Relaxed structures from a DFT study of interstitial Li at the extrinsic stacking fault on (111) in Si (Fd-3m)

They can include metastable forms, forms that only their symmetry keeps from distorting, and reference structures, such as a clean host or a free molecule. Many lattices were held, and may come from another functional. Learned potentials proposed many of the starting structures, and made any amorphous part.

A periodic cell with the fault and a point defect at one site (1 Li and 240 Si atoms, charge +1), relaxed in r2SCAN:
241
Lattice="11.54 -6.6626 0 0 13.3252 0 0 0 31.4439" pbc="T T T"
Si 5.771 -3.33 2.338
Si 9.614 -3.328 2.335
Si -0.001 0 2.337
Si 3.849 0 2.336
Si 7.694 0.001 2.338
Si 1.924 3.334 2.336
Si 5.774 3.334 2.335
Si 9.617 3.332 2.338
Si 0 6.664 2.338
Si 3.848 6.664 2.338
Si 7.694 6.664 2.338
Si 1.924 9.992 2.335
Si 7.694 -4.441 3.122
Si 11.538 -4.439 3.113
Si 1.924 -1.112 3.113
Si 5.771 -1.109 3.121
Si 9.617 -1.109 3.122
Si 3.85 2.223 3.113
Si 7.694 2.222 3.122
Si 1.924 5.554 3.121
Si 5.771 5.554 3.122
Si 9.617 5.553 3.121
Si 0.001 8.885 3.122
Si 3.848 8.885 3.122
Si 7.692 -4.441 5.477
Si 11.527 -4.433 5.467
Si 5.772 -1.11 5.476
Si 9.616 -1.109 5.477
Si 3.861 2.23 5.467
Si 7.695 2.222 5.477
Si 1.924 5.555 5.476
Si 5.772 5.554 5.477
Si 9.615 5.552 5.476
Si 0 8.883 5.477
Si 3.847 8.883 5.477
Si 1.924 12.2 5.467
Si 1.924 1.112 6.197
Si 3.851 -2.221 6.261
Si 7.694 -2.22 6.262
Si 5.773 1.109 6.261
Si 9.617 1.111 6.263
Si 0.001 4.446 6.261
Si 3.847 4.446 6.261
Si 7.693 4.442 6.262
Si 11.537 4.442 6.26
Si 1.924 7.775 6.262
Si 5.77 7.774 6.263
Si 9.615 7.772 6.261
Si 1.924 1.111 8.537
Si 9.609 -5.545 8.616
Si 7.691 -2.22 8.616
Si 11.53 -2.217 8.617
Si 5.778 1.117 8.617
Si 9.616 1.111 8.617
Si 3.856 4.445 8.617
Si 7.695 4.443 8.616
Si 1.923 7.77 8.616
Si 5.77 7.773 8.617
Si 0.002 11.094 8.616
Si 3.845 11.094 8.617
Si 5.773 -3.332 9.406
Si 9.612 -3.329 9.406
Si 3.861 -0.008 9.396
Si 7.695 -0.002 9.406
Si 1.923 3.348 9.397
Si 5.774 3.334 9.407
Si 9.614 3.331 9.405
Si 0 6.665 9.406
Si 3.846 6.665 9.406
Si 7.692 6.661 9.406
Si 11.527 6.655 9.395
Si 1.923 9.989 9.406
Li 1.93 1.111 10.972
Si 9.609 -3.327 11.757
Si 3.914 -0.04 11.789
Si 7.707 0.003 11.758
Si 11.53 0.011 11.758
Si 5.776 3.335 11.758
Si 9.611 3.318 11.758
Si 1.922 3.408 11.79
Si 11.475 6.625 11.788
Si 3.855 6.673 11.758
Si 7.679 6.665 11.758
Si 1.923 9.986 11.757
Si 5.774 9.979 11.758
Si 11.526 -4.435 12.565
Si 5.822 -1.141 12.578
Si 9.621 -1.111 12.56
Si 3.859 2.228 12.565
Si 7.69 2.217 12.56
Si 11.537 2.226 12.56
Si 9.566 5.523 12.577
Si 1.923 5.611 12.578
Si 5.765 5.552 12.56
Si 3.848 8.888 12.56
Si 7.696 8.879 12.56
Si 1.923 12.201 12.565
Si 1.923 -1.111 14.938
Si 5.775 -1.115 14.948
Si 9.617 -1.111 14.933
Si 0 2.22 14.939
Si 3.846 2.22 14.939
Si 7.692 2.219 14.933
Si 11.538 2.221 14.933
Si 9.611 5.548 14.947
Si 1.923 5.557 14.948
Si 5.768 5.552 14.933
Si 3.847 8.883 14.933
Si 7.693 8.881 14.933
Si 9.614 -3.331 15.72
Si 3.848 -0.002 15.721
Si 7.697 0 15.725
Si 11.536 0.002 15.725
Si 1.923 3.332 15.721
Si 5.771 3.332 15.72
Si 9.615 3.326 15.725
Si 3.849 6.665 15.725
Si 7.688 6.663 15.725
Si 11.538 6.661 15.72
Si 1.922 9.991 15.72
Si 5.77 9.988 15.725
Si 9.617 -3.333 18.072
Si 3.848 -0.001 18.073
Si 7.695 -0.001 18.075
Si 1.923 3.331 18.073
Si 5.769 3.33 18.072
Si 9.616 3.329 18.075
Si -0.001 6.663 18.075
Si 3.847 6.663 18.075
Si 7.692 6.662 18.075
Si 1.923 9.994 18.072
Si 5.771 9.992 18.075
Si 0 13.324 18.073
Si 9.616 -5.553 18.858
Si 3.847 -2.222 18.858
Si 7.694 -2.222 18.859
Si 1.923 1.11 18.856
Si 5.771 1.11 18.858
Si 9.617 1.11 18.862
Si 0 4.441 18.858
Si 3.847 4.441 18.858
Si 7.692 4.44 18.858
Si 1.923 7.773 18.858
Si 5.77 7.772 18.862
Si 0 11.103 18.858
Si 9.617 -5.553 21.231
Si 3.847 -2.222 21.231
Si 7.694 -2.222 21.232
Si 1.923 1.109 21.23
Si 5.77 1.11 21.231
Si 9.617 1.11 21.234
Si 0 4.441 21.231
Si 3.847 4.441 21.231
Si 7.693 4.441 21.232
Si 1.924 7.773 21.232
Si 5.77 7.772 21.234
Si 0 11.104 21.231
Si 5.771 -3.331 22.018
Si 9.618 -3.332 22.018
Si 0.001 -0.001 22.017
Si 3.847 -0.001 22.017
Si 7.694 -0.001 22.018
Si 1.924 3.33 22.017
Si 5.77 3.331 22.017
Si 9.617 3.331 22.018
Si 0.001 6.662 22.018
Si 3.847 6.662 22.018
Si 7.694 6.662 22.018
Si 1.924 9.994 22.018
Si 5.77 -3.332 24.371
Si 9.617 -3.332 24.371
Si 0 -0.001 24.37
Si 3.847 -0.001 24.37
Si 7.693 -0.001 24.371
Si 1.923 3.33 24.37
Si 5.77 3.33 24.37
Si 9.617 3.331 24.371
Si 0 6.662 24.371
Si 3.847 6.662 24.371
Si 7.694 6.662 24.371
Si 1.923 9.993 24.371
Si 7.694 -4.442 25.152
Si 1.924 -1.111 25.152
Si 5.77 -1.111 25.152
Si 9.617 -1.111 25.152
Si 0.001 2.22 25.152
Si 3.847 2.22 25.152
Si 7.694 2.22 25.152
Si 1.924 5.551 25.152
Si 5.77 5.551 25.152
Si 9.617 5.552 25.152
Si 0 8.883 25.152
Si 3.847 8.883 25.152
Si 7.693 -4.442 27.507
Si 1.923 -1.111 27.507
Si 5.77 -1.11 27.507
Si 9.616 -1.11 27.507
Si 0 2.221 27.507
Si 3.847 2.221 27.507
Si 7.694 2.221 27.507
Si 1.923 5.552 27.506
Si 5.77 5.552 27.507
Si 9.617 5.552 27.507
Si 0 8.883 27.507
Si 3.847 8.883 27.507
Si 9.617 -5.552 28.289
Si 3.847 -2.221 28.289
Si 7.693 -2.221 28.289
Si 1.923 1.11 28.289
Si 5.77 1.111 28.289
Si 9.617 1.11 28.29
Si 0 4.442 28.289
Si 3.847 4.442 28.289
Si 7.694 4.442 28.289
Si 1.924 7.772 28.289
Si 5.77 7.773 28.29
Si 0 11.104 28.289
Si 9.617 -5.551 30.644
Si 3.847 -2.221 30.644
Si 7.693 -2.22 30.643
Si 1.924 1.111 30.644
Si 5.771 1.111 30.644
Si 9.617 1.111 30.644
Si 0 4.443 30.644
Si 3.847 4.443 30.644
Si 7.695 4.443 30.644
Si 1.924 7.773 30.644
Si 5.771 7.774 30.644
Si 0 11.105 30.644
Si 5.771 -3.331 31.427
Si 9.616 -3.33 31.425
Si 0 0.001 31.426
Si 3.848 0 31.425
Si 7.694 0.001 31.427
Si 1.924 3.332 31.425
Si 5.771 3.333 31.425
Si 9.617 3.332 31.427
Si 0 6.663 31.427
Si 3.847 6.663 31.427
Si 7.694 6.663 31.427
Si 1.924 9.994 31.425

A periodic cell with the fault and a point defect at one site (1 Li and 240 Si atoms, charge +1), relaxed in r2SCAN:
241
Lattice="11.54 -6.6626 0 0 13.3252 0 0 0 31.4439" pbc="T T T"
Si 9.614 -3.332 2.337
Si 3.844 -0.002 2.337
Si 7.69 -0.001 2.337
Si 11.537 -0.001 2.337
Si 1.921 3.33 2.337
Si 5.768 3.33 2.337
Si 9.614 3.33 2.337
Si 3.844 6.661 2.337
Si 7.691 6.661 2.337
Si 11.538 6.662 2.337
Si 1.921 9.992 2.337
Si 5.767 9.992 2.337
Si 11.538 -4.443 3.119
Si 5.768 -1.112 3.12
Si 9.614 -1.111 3.12
Si 3.844 2.22 3.119
Si 7.691 2.22 3.12
Si 11.537 2.22 3.12
Si 1.921 5.551 3.119
Si 5.768 5.551 3.119
Si 9.615 5.551 3.119
Si 3.844 8.882 3.119
Si 7.691 8.882 3.12
Si 1.921 12.213 3.119
Si 11.537 -4.442 5.474
Si 5.767 -1.111 5.474
Si 9.613 -1.11 5.474
Si 3.844 2.22 5.474
Si 7.691 2.221 5.474
Si 11.537 2.221 5.475
Si 1.92 5.552 5.474
Si 5.768 5.552 5.474
Si 9.615 5.553 5.474
Si 3.844 8.882 5.474
Si 7.69 8.883 5.475
Si 1.921 12.214 5.474
Si 7.691 -2.221 6.257
Si 11.537 -2.221 6.255
Si 1.921 1.11 6.255
Si 5.768 1.11 6.256
Si 9.614 1.11 6.258
Si 3.844 4.442 6.256
Si 7.692 4.442 6.255
Si 11.537 4.442 6.257
Si 1.921 7.773 6.257
Si 5.767 7.773 6.257
Si 9.614 7.773 6.257
Si 3.844 11.103 6.255
Si 7.689 -2.221 8.612
Si 11.533 -2.219 8.609
Si 1.918 1.109 8.61
Si 5.767 1.109 8.61
Si 9.613 1.111 8.612
Si 3.843 4.443 8.61
Si 7.692 4.443 8.609
Si 11.536 4.441 8.612
Si 1.919 7.773 8.612
Si 5.766 7.773 8.612
Si 9.612 7.773 8.612
Si 3.843 11.101 8.609
Si 9.613 -3.331 9.395
Si 3.843 -0.003 9.387
Si 7.69 0 9.394
Si 11.537 0.001 9.395
Si 1.917 3.333 9.387
Si 5.769 3.333 9.387
Si 9.613 3.331 9.395
Si 3.843 6.663 9.394
Si 7.689 6.663 9.395
Si 11.535 6.662 9.394
Si 1.919 9.994 9.395
Si 5.767 9.994 9.395
Si 9.61 -3.332 11.748
Si 3.841 -0.017 11.739
Si 7.69 -0.002 11.747
Si 11.534 0 11.748
Si 1.905 3.337 11.739
Si 5.778 3.337 11.739
Si 9.613 3.331 11.748
Si 3.842 6.663 11.747
Si 7.69 6.662 11.748
Si 11.534 6.66 11.747
Si 1.918 9.991 11.748
Si 5.765 9.991 11.748
Si 11.532 -4.445 12.536
Si 5.768 -1.114 12.536
Si 9.612 -1.112 12.537
Si 3.842 2.219 12.473
Si 7.691 2.218 12.536
Si 11.535 2.22 12.537
Si 1.919 5.554 12.536
Si 5.765 5.554 12.536
Si 9.612 5.551 12.537
Si 3.842 8.883 12.536
Si 7.689 8.882 12.537
Si 1.916 12.211 12.536
Si 3.843 2.218 14.831
Si 11.528 -4.451 14.91
Si 5.775 -1.118 14.91
Si 9.614 -1.115 14.909
Si 7.697 2.211 14.91
Si 11.535 2.217 14.91
Si 9.611 5.548 14.91
Si 1.92 5.559 14.91
Si 5.764 5.559 14.91
Si 3.842 8.882 14.909
Si 7.689 8.88 14.91
Si 1.91 12.207 14.91
Si 9.61 -3.333 15.702
Si 3.843 -0.02 15.692
Si 7.692 -0.006 15.702
Si 11.532 -0.003 15.702
Si 1.905 3.336 15.693
Si 5.779 3.336 15.693
Si 9.614 3.33 15.702
Si 3.842 6.664 15.702
Si 7.692 6.66 15.702
Si 11.532 6.657 15.703
Si 1.919 9.987 15.702
Si 5.765 9.987 15.702
Li 3.835 2.214 17.268
Si 9.598 -3.338 18.052
Si 3.843 -0.082 18.083
Si 7.696 -0.008 18.051
Si 11.531 0.01 18.052
Si 9.627 3.325 18.052
Si 1.851 3.367 18.083
Si 5.832 3.365 18.082
Si 3.843 6.667 18.051
Si 7.695 6.672 18.052
Si 11.53 6.655 18.051
Si 1.91 9.979 18.052
Si 5.776 9.978 18.052
Si 9.616 -5.552 18.854
Si 7.684 -2.224 18.854
Si 11.483 -2.194 18.872
Si 1.907 1.099 18.859
Si 5.779 1.099 18.858
Si 9.609 1.111 18.854
Si 3.842 4.453 18.858
Si 7.74 4.467 18.871
Si 1.917 7.764 18.854
Si 5.769 7.764 18.854
Si 3.843 11.04 18.872
Si 0.002 11.101 18.854
Si 7.689 -2.224 21.227
Si 11.531 -2.221 21.242
Si 1.921 1.107 21.233
Si 5.767 1.108 21.232
Si 9.614 1.109 21.227
Si 3.844 4.437 21.232
Si 7.696 4.442 21.241
Si 11.538 4.438 21.227
Si 1.92 7.768 21.227
Si 5.768 7.769 21.227
Si 9.614 7.771 21.227
Si 3.844 11.095 21.241
Si 9.609 -3.336 22.02
Si 3.845 -0.005 22.015
Si 7.693 -0.004 22.014
Si 11.536 0.001 22.02
Si 1.92 3.329 22.015
Si 5.769 3.329 22.015
Si 9.618 3.327 22.02
Si 3.844 6.661 22.014
Si 7.692 6.664 22.019
Si 11.536 6.658 22.014
Si 1.917 9.987 22.019
Si 5.771 9.988 22.02
Si 9.611 -3.334 24.372
Si 3.843 -0.004 24.369
Si 7.689 -0.002 24.368
Si 11.536 -0.001 24.372
Si 1.919 3.328 24.37
Si 5.767 3.329 24.369
Si 9.615 3.329 24.372
Si 3.843 6.659 24.368
Si 7.69 6.661 24.372
Si 11.537 6.661 24.368
Si 1.919 9.99 24.372
Si 5.767 9.99 24.372
Si 3.844 2.218 25.15
Si 11.536 -4.444 25.151
Si 5.767 -1.113 25.151
Si 9.612 -1.112 25.152
Si 7.691 2.219 25.152
Si 11.537 2.218 25.156
Si 1.92 5.55 25.151
Si 5.767 5.55 25.151
Si 9.614 5.55 25.152
Si 3.843 8.88 25.152
Si 7.69 8.881 25.156
Si 1.919 12.212 25.151
Si 11.536 -4.444 27.506
Si 5.766 -1.113 27.506
Si 9.612 -1.112 27.507
Si 3.843 2.218 27.505
Si 7.689 2.219 27.507
Si 11.536 2.219 27.509
Si 1.919 5.549 27.506
Si 5.766 5.55 27.506
Si 9.613 5.551 27.507
Si 3.842 8.88 27.506
Si 7.689 8.881 27.509
Si 1.919 12.212 27.506
Si 7.689 -2.223 28.29
Si 11.536 -2.223 28.289
Si 1.92 1.108 28.288
Si 5.766 1.108 28.289
Si 9.612 1.108 28.29
Si 3.843 4.439 28.288
Si 7.69 4.44 28.289
Si 11.536 4.44 28.29
Si 1.92 7.77 28.29
Si 5.766 7.77 28.29
Si 9.613 7.771 28.29
Si 3.843 11.102 28.289
Si 7.69 -2.223 30.644
Si 11.536 -2.223 30.644
Si 1.92 1.109 30.643
Si 5.767 1.108 30.644
Si 9.613 1.109 30.644
Si 3.843 4.439 30.643
Si 7.69 4.44 30.644
Si 11.537 4.44 30.645
Si 1.92 7.771 30.644
Si 5.766 7.771 30.644
Si 9.614 7.771 30.645
Si 3.843 11.102 30.643
Si 9.613 -3.333 31.427
Si 3.843 -0.002 31.426
Si 7.69 -0.002 31.427
Si 11.537 -0.002 31.427
Si 1.92 3.329 31.426
Si 5.767 3.329 31.426
Si 9.614 3.33 31.426
Si 3.843 6.66 31.426
Si 7.69 6.661 31.426
Si 11.537 6.661 31.427
Si 1.92 9.992 31.426
Si 5.767 9.992 31.427
